Relaxed surfaces of Pd8Si (I4/mmm)

Miller indices refer to the conventional cell with roughly a = 8.2 Å, c = 4.0 Å. A slab's termination, or an adsorbate's site, needn't be the most stable one. Unless it was free, the lattice is the bulk crystal's, which may come from another functional.

A (301) slab (32 Pd and 4 Si atoms), relaxed in r2SCAN:
36
Lattice="8.187 0 0 4.0935 7.1436 0 0 0 21.0634" pbc="T T F"
Pd 2.753 2.844 7.012
Pd 5.434 2.844 7.012
Pd 8.187 3.076 7.08
Pd 6.851 5.533 7.107
Pd 9.523 5.533 7.107
Pd 1.342 0.604 7.153
Pd 6.845 0.604 7.153
Si 4.094 0.616 7.452
Pd 4.094 5.07 7.619
Pd 6.721 3.95 9.293
Pd 9.653 3.95 9.293
Pd 2.765 1.601 9.368
Pd 5.422 1.601 9.368
Pd 8.187 1.621 9.395
Pd 8.187 6.332 9.412
Pd 5.443 6.39 9.518
Pd 10.931 6.39 9.518
Si 4.094 3.767 9.643
Si 8.187 0.178 11.42
Pd 2.744 4.699 11.545
Pd 5.443 4.699 11.545
Pd 4.094 2.324 11.669
Pd 6.858 2.344 11.696
Pd 9.516 2.344 11.696
Pd 8.187 4.757 11.651
Pd 6.721 7.139 11.771
Pd 9.653 7.139 11.771
Pd 4.094 6.018 13.445
Si 8.187 3.329 13.612
Pd 2.752 3.341 13.91
Pd 5.435 3.341 13.91
Pd 4.094 0.869 13.983
Pd 6.851 5.556 13.957
Pd 9.523 5.556 13.957
Pd 1.341 1.101 14.052
Pd 6.846 1.101 14.052

A (301) slab with O added as an adsorbate (1 O, 32 Pd and 4 Si atoms), relaxed in r2SCAN with the first 18 atoms held:
37
Lattice="8.187 0 0 4.0935 7.1436 0 0 0 21.0634" pbc="T T F"
Pd 2.753 2.844 5.762
Pd 5.434 2.844 5.762
Pd 8.187 3.076 5.83
Pd 1.342 0.604 5.903
Pd 6.845 0.604 5.903
Pd 6.851 5.533 5.857
Pd 9.523 5.533 5.857
Si 4.094 0.616 6.202
Pd 4.094 5.07 6.369
Pd 6.721 3.95 8.043
Pd 9.653 3.95 8.043
Pd 2.765 1.601 8.118
Pd 5.422 1.601 8.118
Pd 8.187 1.621 8.145
Pd 8.187 6.332 8.162
Pd 5.443 6.39 8.268
Pd 10.931 6.39 8.268
Si 4.094 3.767 8.393
Si 8.177 0.191 10.188
Pd 2.708 4.719 10.294
Pd 5.433 4.687 10.305
Pd 4.093 2.348 10.416
Pd 9.535 2.358 10.402
Pd 2.603 0 10.509
Pd 5.482 0.009 10.464
Pd 6.88 2.303 10.522
Pd 8.147 4.739 10.454
Pd 4.044 5.996 12.19
Si 8.491 3.401 12.444
Pd 3.975 0.93 12.723
Pd 5.358 3.316 12.685
Pd 2.718 3.373 12.675
Pd 9.504 5.665 12.682
Pd 6.675 0.955 12.815
Pd 1.215 1.124 12.756
Pd 6.737 5.74 12.767
O 7.268 3.749 13.495

A (301) slab with O added as an adsorbate (1 O, 32 Pd and 4 Si atoms), relaxed in r2SCAN with the first 18 atoms held:
37
Lattice="8.187 0 0 4.0935 7.1436 0 0 0 21.0634" pbc="T T F"
Pd 2.753 2.844 5.762
Pd 5.434 2.844 5.762
Pd 8.187 3.076 5.83
Pd 1.342 0.604 5.903
Pd 6.845 0.604 5.903
Pd 6.851 5.533 5.857
Pd 9.523 5.533 5.857
Si 4.094 0.616 6.202
Pd 4.094 5.07 6.369
Pd 6.721 3.95 8.043
Pd 9.653 3.95 8.043
Pd 2.765 1.601 8.118
Pd 5.422 1.601 8.118
Pd 8.187 1.621 8.145
Pd 8.187 6.332 8.162
Pd 5.443 6.39 8.268
Pd 10.931 6.39 8.268
Si 4.094 3.767 8.393
Si 8.187 0.197 10.13
Pd 2.732 4.709 10.288
Pd 5.455 4.709 10.288
Pd 4.094 2.347 10.402
Pd 2.63 0.007 10.515
Pd 5.557 0.007 10.515
Pd 6.855 2.35 10.473
Pd 9.519 2.35 10.473
Pd 8.187 4.751 10.496
Pd 4.094 6.081 12.135
Si 8.187 3.057 12.46
Pd 2.758 3.418 12.64
Pd 5.429 3.418 12.64
Pd 4.094 0.986 12.728
Pd 6.756 5.74 12.782
Pd 9.618 5.74 12.782
Pd 1.38 1.097 12.863
Pd 6.807 1.097 12.863
O 8.187 4.309 13.531

A (301) slab with OH added as an adsorbate (1 H, 1 O, 32 Pd and 4 Si atoms), relaxed in r2SCAN with the first 18 atoms held:
38
Lattice="8.187 0 0 4.0935 7.1436 0 0 0 21.0634" pbc="T T F"
Pd 2.753 2.844 5.762
Pd 5.434 2.844 5.762
Pd 8.187 3.076 5.83
Pd 1.342 0.604 5.903
Pd 6.845 0.604 5.903
Pd 6.851 5.533 5.857
Pd 9.523 5.533 5.857
Si 4.094 0.616 6.202
Pd 4.094 5.07 6.369
Pd 6.721 3.95 8.043
Pd 9.653 3.95 8.043
Pd 2.765 1.601 8.118
Pd 5.422 1.601 8.118
Pd 8.187 1.621 8.145
Pd 8.187 6.332 8.162
Pd 5.443 6.39 8.268
Pd 10.931 6.39 8.268
Si 4.094 3.767 8.393
Si 8.074 0.142 10.144
Pd 1.346 2.318 10.32
Pd 5.361 4.686 10.327
Pd 8.145 4.688 10.348
Pd 4.094 2.291 10.421
Pd 2.704 4.701 10.354
Pd 6.833 7.067 10.404
Pd 9.65 7.129 10.525
Pd 6.922 2.33 10.813
Pd 0.899 0.494 12.247
Pd 2.384 2.974 12.64
Si 8.153 3.333 12.612
Pd 6.615 5.285 12.638
Pd 3.774 0.612 12.723
Pd 3.841 5.325 12.672
Pd 9.323 5.395 12.694
Pd 5.136 3.001 12.764
Pd 6.492 0.601 12.945
O 7.742 2.582 14.083
H 8.474 2.474 14.704

A (301) slab with OH added as an adsorbate (1 H, 1 O, 32 Pd and 4 Si atoms), relaxed in r2SCAN with the first 18 atoms held:
38
Lattice="8.187 0 0 4.0935 7.1436 0 0 0 21.0634" pbc="T T F"
Pd 2.753 2.844 5.762
Pd 5.434 2.844 5.762
Pd 8.187 3.076 5.83
Pd 1.342 0.604 5.903
Pd 6.845 0.604 5.903
Pd 6.851 5.533 5.857
Pd 9.523 5.533 5.857
Si 4.094 0.616 6.202
Pd 4.094 5.07 6.369
Pd 6.721 3.95 8.043
Pd 9.653 3.95 8.043
Pd 2.765 1.601 8.118
Pd 5.422 1.601 8.118
Pd 8.187 1.621 8.145
Pd 8.187 6.332 8.162
Pd 5.443 6.39 8.268
Pd 10.931 6.39 8.268
Si 4.094 3.767 8.393
Si 8.189 0.158 10.144
Pd 5.455 4.652 10.287
Pd 2.767 4.771 10.311
Pd 4.055 2.322 10.414
Pd 6.854 2.283 10.429
Pd 8.176 4.748 10.427
Pd 5.432 0.003 10.465
Pd 9.52 2.368 10.477
Pd 6.624 7.12 10.591
Pd 4.208 6.073 12.177
Si 8.028 3.276 12.358
Pd 5.444 3.278 12.648
Pd 2.819 3.436 12.649
Pd 3.985 0.873 12.733
Pd 9.64 5.636 12.675
Pd 6.702 0.976 12.769
Pd 7.012 5.41 12.812
Pd 1.153 1.431 13.008
O 5.535 6.573 13.922
H 5.212 6.309 14.79

A (301) slab (32 Pd and 4 Si atoms), relaxed in r2SCAN with the first 18 atoms held:
36
Lattice="8.187 0 0 4.0935 7.1436 0 0 0 21.0634" pbc="T T F"
Pd 2.753 2.844 5.762
Pd 5.434 2.844 5.762
Pd 8.187 3.076 5.83
Pd 1.342 0.604 5.903
Pd 6.845 0.604 5.903
Pd 6.851 5.533 5.857
Pd 9.523 5.533 5.857
Si 4.094 0.616 6.202
Pd 4.094 5.07 6.369
Pd 6.721 3.95 8.043
Pd 9.653 3.95 8.043
Pd 2.765 1.601 8.118
Pd 5.422 1.601 8.118
Pd 8.187 1.621 8.145
Pd 8.187 6.332 8.162
Pd 5.443 6.39 8.268
Pd 10.931 6.39 8.268
Si 4.094 3.767 8.393
Si 8.202 0.16 10.177
Pd 2.745 4.734 10.303
Pd 5.444 4.653 10.301
Pd 4.082 2.314 10.419
Pd 9.532 2.415 10.404
Pd 8.142 4.741 10.379
Pd 6.878 2.244 10.487
Pd 9.526 7.111 10.485
Pd 2.503 0.014 10.568
Pd 4.129 6.013 12.204
Si 8.038 3.403 12.377
Pd 2.814 3.359 12.644
Pd 3.932 0.851 12.738
Pd 5.495 3.258 12.669
Pd 9.476 5.499 12.68
Pd 6.804 5.553 12.725
Pd 6.614 0.863 12.805
Pd 1.061 1.344 12.8

A (301) slab with H added as an adsorbate (1 H, 32 Pd and 4 Si atoms), relaxed in r2SCAN with the first 18 atoms held:
37
Lattice="8.187 0 0 4.0935 7.1436 0 0 0 21.0634" pbc="T T F"
Pd 2.753 2.844 5.762
Pd 5.434 2.844 5.762
Pd 8.187 3.076 5.83
Pd 1.342 0.604 5.903
Pd 6.845 0.604 5.903
Pd 6.851 5.533 5.857
Pd 9.523 5.533 5.857
Si 4.094 0.616 6.202
Pd 4.094 5.07 6.369
Pd 6.721 3.95 8.043
Pd 9.653 3.95 8.043
Pd 2.765 1.601 8.118
Pd 5.422 1.601 8.118
Pd 8.187 1.621 8.145
Pd 8.187 6.332 8.162
Pd 5.443 6.39 8.268
Pd 10.931 6.39 8.268
Si 4.094 3.767 8.393
Si 8.187 0.179 10.158
Pd 2.742 4.696 10.303
Pd 5.445 4.696 10.303
Pd 4.094 2.319 10.42
Pd 6.855 2.338 10.446
Pd 9.519 2.338 10.446
Pd 8.187 4.741 10.412
Pd 6.726 7.133 10.532
Pd 9.648 7.133 10.532
Pd 4.094 6.035 12.188
Si 8.187 3.286 12.359
Pd 2.758 3.349 12.666
Pd 5.429 3.349 12.666
Pd 6.825 5.559 12.736
Pd 9.549 5.559 12.736
Pd 4.094 0.92 12.778
Pd 1.336 1.117 12.823
Pd 6.851 1.117 12.823
H 8.187 6.462 13.507

A (301) slab with H added as an adsorbate (1 H, 32 Pd and 4 Si atoms), relaxed in r2SCAN with the first 18 atoms held:
37
Lattice="8.187 0 0 4.0935 7.1436 0 0 0 21.0634" pbc="T T F"
Pd 2.753 2.844 5.762
Pd 5.434 2.844 5.762
Pd 8.187 3.076 5.83
Pd 1.342 0.604 5.903
Pd 6.845 0.604 5.903
Pd 6.851 5.533 5.857
Pd 9.523 5.533 5.857
Si 4.094 0.616 6.202
Pd 4.094 5.07 6.369
Pd 6.721 3.95 8.043
Pd 9.653 3.95 8.043
Pd 2.765 1.601 8.118
Pd 5.422 1.601 8.118
Pd 8.187 1.621 8.145
Pd 8.187 6.332 8.162
Pd 5.443 6.39 8.268
Pd 10.931 6.39 8.268
Si 4.094 3.767 8.393
Si 8.187 0.168 10.183
Pd 2.741 4.693 10.301
Pd 5.446 4.693 10.301
Pd 4.094 2.319 10.434
Pd 6.859 2.343 10.449
Pd 9.515 2.343 10.449
Pd 8.187 4.75 10.395
Pd 6.722 7.135 10.519
Pd 9.652 7.135 10.519
Pd 4.094 5.987 12.214
Si 8.187 3.327 12.362
Pd 2.732 3.347 12.715
Pd 5.455 3.347 12.715
Pd 6.854 5.556 12.699
Pd 9.52 5.556 12.699
Pd 4.094 0.848 12.775
Pd 1.332 1.08 12.798
Pd 6.855 1.08 12.798
H 4.094 2.448 13.515

A (301) slab with H added as an adsorbate (1 H, 32 Pd and 4 Si atoms), relaxed in r2SCAN with the first 18 atoms held:
37
Lattice="8.187 0 0 4.0935 7.1436 0 0 0 21.0634" pbc="T T F"
Pd 2.753 2.844 5.762
Pd 5.434 2.844 5.762
Pd 8.187 3.076 5.83
Pd 1.342 0.604 5.903
Pd 6.845 0.604 5.903
Pd 6.851 5.533 5.857
Pd 9.523 5.533 5.857
Si 4.094 0.616 6.202
Pd 4.094 5.07 6.369
Pd 6.721 3.95 8.043
Pd 9.653 3.95 8.043
Pd 2.765 1.601 8.118
Pd 5.422 1.601 8.118
Pd 8.187 1.621 8.145
Pd 8.187 6.332 8.162
Pd 5.443 6.39 8.268
Pd 10.931 6.39 8.268
Si 4.094 3.767 8.393
Si 8.187 0.171 10.167
Pd 2.747 4.709 10.302
Pd 5.44 4.709 10.302
Pd 4.094 2.329 10.412
Pd 8.187 4.76 10.413
Pd 2.619 0.004 10.529
Pd 5.568 0.004 10.529
Pd 6.858 2.349 10.453
Pd 9.517 2.349 10.453
Pd 4.094 6.013 12.221
Si 8.187 3.285 12.377
Pd 4.094 0.887 12.732
Pd 2.756 3.355 12.651
Pd 5.431 3.355 12.651
Pd 6.856 5.563 12.711
Pd 9.518 5.563 12.711
Pd 1.362 1.131 12.89
Pd 6.825 1.131 12.89
H 8.189 0.149 13.531

A (301) slab (32 Pd and 4 Si atoms), relaxed in r2SCAN with the first 18 atoms held:
36
Lattice="8.187 0 0 4.0935 7.1436 0 0 0 21.0634" pbc="T T F"
Pd 2.753 2.844 5.762
Pd 5.434 2.844 5.762
Pd 8.187 3.076 5.83
Pd 1.342 0.604 5.903
Pd 6.845 0.604 5.903
Pd 6.851 5.533 5.857
Pd 9.523 5.533 5.857
Si 4.094 0.616 6.202
Pd 4.094 5.07 6.369
Pd 6.721 3.95 8.043
Pd 9.653 3.95 8.043
Pd 2.765 1.601 8.118
Pd 5.422 1.601 8.118
Pd 8.187 1.621 8.145
Pd 8.187 6.332 8.162
Pd 5.443 6.39 8.268
Pd 10.931 6.39 8.268
Si 4.094 3.767 8.393
Si 8.187 0.171 10.181
Pd 2.742 4.707 10.3
Pd 5.445 4.707 10.3
Pd 4.094 2.332 10.417
Pd 6.858 2.35 10.443
Pd 9.516 2.35 10.443
Pd 8.187 4.761 10.399
Pd 2.629 0.002 10.518
Pd 5.558 0.002 10.518
Pd 4.094 6.006 12.212
Si 8.187 3.332 12.364
Pd 4.094 0.875 12.73
Pd 2.748 3.344 12.661
Pd 5.439 3.344 12.661
Pd 6.851 5.564 12.704
Pd 9.523 5.564 12.704
Pd 1.34 1.099 12.8
Pd 6.847 1.099 12.8

A (301) slab with H added as an adsorbate (1 H, 32 Pd and 4 Si atoms), relaxed in r2SCAN with the first 18 atoms held:
37
Lattice="8.187 0 0 4.0935 7.1436 0 0 0 21.0634" pbc="T T F"
Pd 2.753 2.844 5.762
Pd 5.434 2.844 5.762
Pd 8.187 3.076 5.83
Pd 1.342 0.604 5.903
Pd 6.845 0.604 5.903
Pd 6.851 5.533 5.857
Pd 9.523 5.533 5.857
Si 4.094 0.616 6.202
Pd 4.094 5.07 6.369
Pd 6.721 3.95 8.043
Pd 9.653 3.95 8.043
Pd 2.765 1.601 8.118
Pd 5.422 1.601 8.118
Pd 8.187 1.621 8.145
Pd 8.187 6.332 8.162
Pd 5.443 6.39 8.268
Pd 10.931 6.39 8.268
Si 4.094 3.767 8.393
Si 8.224 0.169 10.155
Pd 5.448 4.644 10.304
Pd 2.75 4.724 10.3
Pd 4.088 2.304 10.424
Pd 9.548 2.403 10.394
Pd 8.154 4.727 10.375
Pd 6.891 2.233 10.516
Pd 9.536 7.107 10.499
Pd 6.609 7.139 10.574
Pd 4.13 6.039 12.18
Si 8.036 3.417 12.376
Pd 2.805 3.376 12.649
Pd 5.47 3.249 12.673
Pd 6.794 5.522 12.722
Pd 9.48 5.512 12.709
Pd 3.867 0.871 12.785
Pd 1.033 1.375 12.8
Pd 6.603 0.867 12.888
H 9.31 7.132 13.559

A (301) slab with H added as an adsorbate (1 H, 32 Pd and 4 Si atoms), relaxed in r2SCAN with the first 18 atoms held:
37
Lattice="8.187 0 0 4.0935 7.1436 0 0 0 21.0634" pbc="T T F"
Pd 2.753 2.844 5.762
Pd 5.434 2.844 5.762
Pd 8.187 3.076 5.83
Pd 1.342 0.604 5.903
Pd 6.845 0.604 5.903
Pd 6.851 5.533 5.857
Pd 9.523 5.533 5.857
Si 4.094 0.616 6.202
Pd 4.094 5.07 6.369
Pd 6.721 3.95 8.043
Pd 9.653 3.95 8.043
Pd 2.765 1.601 8.118
Pd 5.422 1.601 8.118
Pd 8.187 1.621 8.145
Pd 8.187 6.332 8.162
Pd 5.443 6.39 8.268
Pd 10.931 6.39 8.268
Si 4.094 3.767 8.393
Si 8.168 0.159 10.168
Pd 2.73 4.66 10.31
Pd 5.425 4.731 10.301
Pd 4.103 2.312 10.417
Pd 6.837 2.412 10.408
Pd 8.209 4.744 10.391
Pd 1.308 2.25 10.48
Pd 6.836 7.117 10.494
Pd 5.686 0.007 10.578
Pd 4.02 5.998 12.23
Si 8.355 3.371 12.374
Pd 5.375 3.363 12.644
Pd 4.266 0.868 12.743
Pd 2.708 3.265 12.668
Pd 6.876 5.529 12.708
Pd 9.532 5.528 12.724
Pd 7.114 1.354 12.816
Pd 1.572 0.899 12.854
H 5.456 6.388 13.407

A (301) slab with H added as an adsorbate (1 H, 32 Pd and 4 Si atoms), relaxed in r2SCAN with the first 18 atoms held:
37
Lattice="8.187 0 0 4.0935 7.1436 0 0 0 21.0634" pbc="T T F"
Pd 2.753 2.844 5.762
Pd 5.434 2.844 5.762
Pd 8.187 3.076 5.83
Pd 1.342 0.604 5.903
Pd 6.845 0.604 5.903
Pd 6.851 5.533 5.857
Pd 9.523 5.533 5.857
Si 4.094 0.616 6.202
Pd 4.094 5.07 6.369
Pd 6.721 3.95 8.043
Pd 9.653 3.95 8.043
Pd 2.765 1.601 8.118
Pd 5.422 1.601 8.118
Pd 8.187 1.621 8.145
Pd 8.187 6.332 8.162
Pd 5.443 6.39 8.268
Pd 10.931 6.39 8.268
Si 4.094 3.767 8.393
Si 8.166 0.158 10.157
Pd 2.739 4.658 10.308
Pd 5.43 4.733 10.301
Pd 4.095 2.312 10.414
Pd 6.832 2.414 10.413
Pd 8.222 4.742 10.378
Pd 1.298 2.234 10.515
Pd 6.83 7.112 10.5
Pd 5.679 0.014 10.569
Pd 4.046 6.022 12.21
Si 8.343 3.408 12.383
Pd 5.372 3.364 12.635
Pd 4.26 0.864 12.733
Pd 2.701 3.272 12.668
Pd 6.894 5.503 12.684
Pd 9.559 5.551 12.725
Pd 1.621 0.866 12.919
Pd 7.123 1.394 12.874
H 0.127 0.173 13.519

A (301) slab (40 Pd and 5 Si atoms), relaxed in r2SCAN:
45
Lattice="8.187 0 0 4.0935 7.1436 0 0 0 23.3" pbc="T T F"
Pd 1.411 0.704 7.122
Pd 6.776 0.704 7.122
Pd 6.852 5.516 7.132
Pd 9.522 5.516 7.132
Pd 2.769 3.079 7.163
Pd 5.418 3.079 7.163
Pd 8.187 3.091 7.216
Pd 4.094 5.433 7.207
Si 4.094 0.472 7.513
Si 4.094 3.899 9.238
Pd 2.757 1.489 9.33
Pd 5.43 1.489 9.33
Pd 6.725 3.882 9.431
Pd 9.649 3.882 9.431
Pd 5.414 6.262 9.435
Pd 10.96 6.262 9.435
Pd 8.187 1.477 9.472
Pd 8.187 6.194 9.475
Pd 4.094 2.486 11.464
Si 0 0 11.65
Pd 2.693 0 11.65
Pd 5.494 0 11.65
Pd 5.434 4.814 11.634
Pd 10.94 4.814 11.634
Pd 1.34 2.329 11.666
Pd 6.847 2.329 11.666
Pd 8.187 4.657 11.836
Pd 4.094 0.949 13.825
Pd 4.094 5.666 13.828
Pd 1.321 0.882 13.865
Pd 6.866 0.882 13.865
Pd 2.632 3.262 13.869
Pd 5.555 3.262 13.869
Pd 6.85 5.654 13.97
Pd 9.524 5.654 13.97
Si 8.187 3.244 14.062
Si 8.187 6.672 15.787
Pd 8.187 1.711 16.093
Pd 4.094 4.053 16.084
Pd 6.863 4.065 16.137
Pd 9.512 4.065 16.137
Pd 2.759 1.627 16.168
Pd 5.428 1.627 16.168
Pd 5.504 6.439 16.178
Pd 10.87 6.439 16.178

A (110) slab (24 Pd and 3 Si atoms), relaxed in r2SCAN with the first 9 atoms held:
27
Lattice="3.9029 0 0 1.9515 5.7891 0 0 0 29.769" pbc="T T F"
Si 0 0 12.929
Pd 1.951 1.878 12.929
Pd 3.903 3.911 12.929
Pd 1.951 0 14.807
Pd 3.903 1.898 14.827
Pd 1.951 3.891 14.827
Pd 0 0 16.84
Pd 1.951 1.898 16.82
Pd 3.903 3.891 16.82
Pd 3.903 1.481 6.924
Pd 1.951 4.308 6.924
Si 1.951 0 7.482
Pd 1.952 1.961 8.894
Pd 3.903 3.828 8.894
Pd 0 0 9.14
Pd 3.903 1.922 11.02
Pd 1.952 3.867 11.02
Pd 1.951 0 11.059
Pd 3.903 1.871 18.711
Pd 1.951 3.918 18.711
Si 1.951 0 18.756
Pd 0 0 20.606
Pd 1.952 1.88 20.58
Pd 3.903 3.909 20.58
Pd 3.903 1.938 22.534
Pd 1.951 3.851 22.534
Pd 1.951 0 22.615

A (101) slab (24 Pd and 3 Si atoms), relaxed in r2SCAN:
27
Lattice="6.1092 0 0 0.6234 6.0773 0 0 0 23.7062" pbc="T T F"
Pd 2.431 0.391 7.176
Pd 0.637 2.378 7.176
Pd 5.744 5.185 7.239
Pd 4.33 2.027 8.216
Pd 2.459 4.101 8.216
Si 0.403 0.364 8.486
Pd 6.113 3.723 9.475
Pd 4.327 5.701 9.475
Pd 1.964 1.773 9.556
Pd 5.503 1.256 10.574
Pd 1.811 5.346 10.574
Pd 3.786 3.417 10.777
Pd 3.111 0.815 11.853
Pd 1.128 3.011 11.853
Si 5.486 4.952 11.853
Pd 0.453 0.409 12.929
Pd 4.845 2.571 13.133
Pd 3.052 4.558 13.133
Pd 4.235 0.103 14.231
Pd 2.275 2.054 14.15
Pd 0.535 4.203 14.231
Si 3.836 3.463 15.22
Pd 6.018 1.799 15.49
Pd 2.404 5.803 15.49
Pd 3.602 1.448 16.531
Pd 1.808 3.436 16.531
Pd 5.228 4.719 16.467

A (411) slab (48 Pd and 6 Si atoms), relaxed in r2SCAN with the first 24 atoms held:
54
Lattice="8.2333 0 0 1.2953 8.9768 0 0 0 24.2892" pbc="T T F"
Pd 2.63 8.784 10.041
Pd 8.141 8.814 10.041
Pd 5.419 8.819 10.07
Pd 4.017 6.45 10.68
Pd 1.295 6.455 10.709
Pd 6.807 6.485 10.709
Pd 5.391 4.167 11.236
Si 2.683 4.195 11.26
Pd 8.208 4.223 11.283
Pd 1.348 1.939 11.84
Pd 4.07 1.935 11.81
Pd 6.793 1.905 11.811
Pd 1.242 8.547 12.449
Pd 4.031 8.582 12.479
Pd 6.753 8.552 12.479
Pd 2.616 6.264 13.006
Si 8.141 6.292 13.03
Pd 5.433 6.32 13.053
Pd 1.295 4.032 13.58
Pd 4.017 4.002 13.58
Pd 6.807 4.037 13.61
Pd 2.683 1.673 14.249
Pd 5.405 1.668 14.219
Pd 8.194 1.703 14.248
Pd 7.178 1.747 7.009
Pd 1.564 2.3 7.168
Pd 2.806 0.033 7.681
Pd 4.59 2.276 7.718
Pd 6.812 8.766 7.673
Si 0.378 0.182 7.928
Pd 2.417 6.872 8.144
Pd 7.992 6.556 8.316
Pd 5.281 6.658 8.3
Pd 6.507 4.162 8.735
Pd 1.143 4.432 8.824
Pd 3.77 4.553 8.876
Pd 8.132 2.124 9.444
Pd 2.673 2.255 9.589
Si 5.568 1.977 9.774
Si 5.255 8.51 14.516
Pd 8.151 8.232 14.7
Pd 2.692 8.363 14.845
Pd 7.054 5.934 15.413
Pd 1.448 6.055 15.465
Pd 4.317 6.325 15.555
Pd 5.543 3.829 15.989
Pd 2.832 3.931 15.974
Pd 8.407 3.614 16.145
Si 0.918 1.328 16.361
Pd 6.722 1.477 16.609
Pd 4.012 1.721 16.617
Pd 6.233 8.211 16.571
Pd 9.26 8.187 17.121
Pd 3.646 8.739 17.28
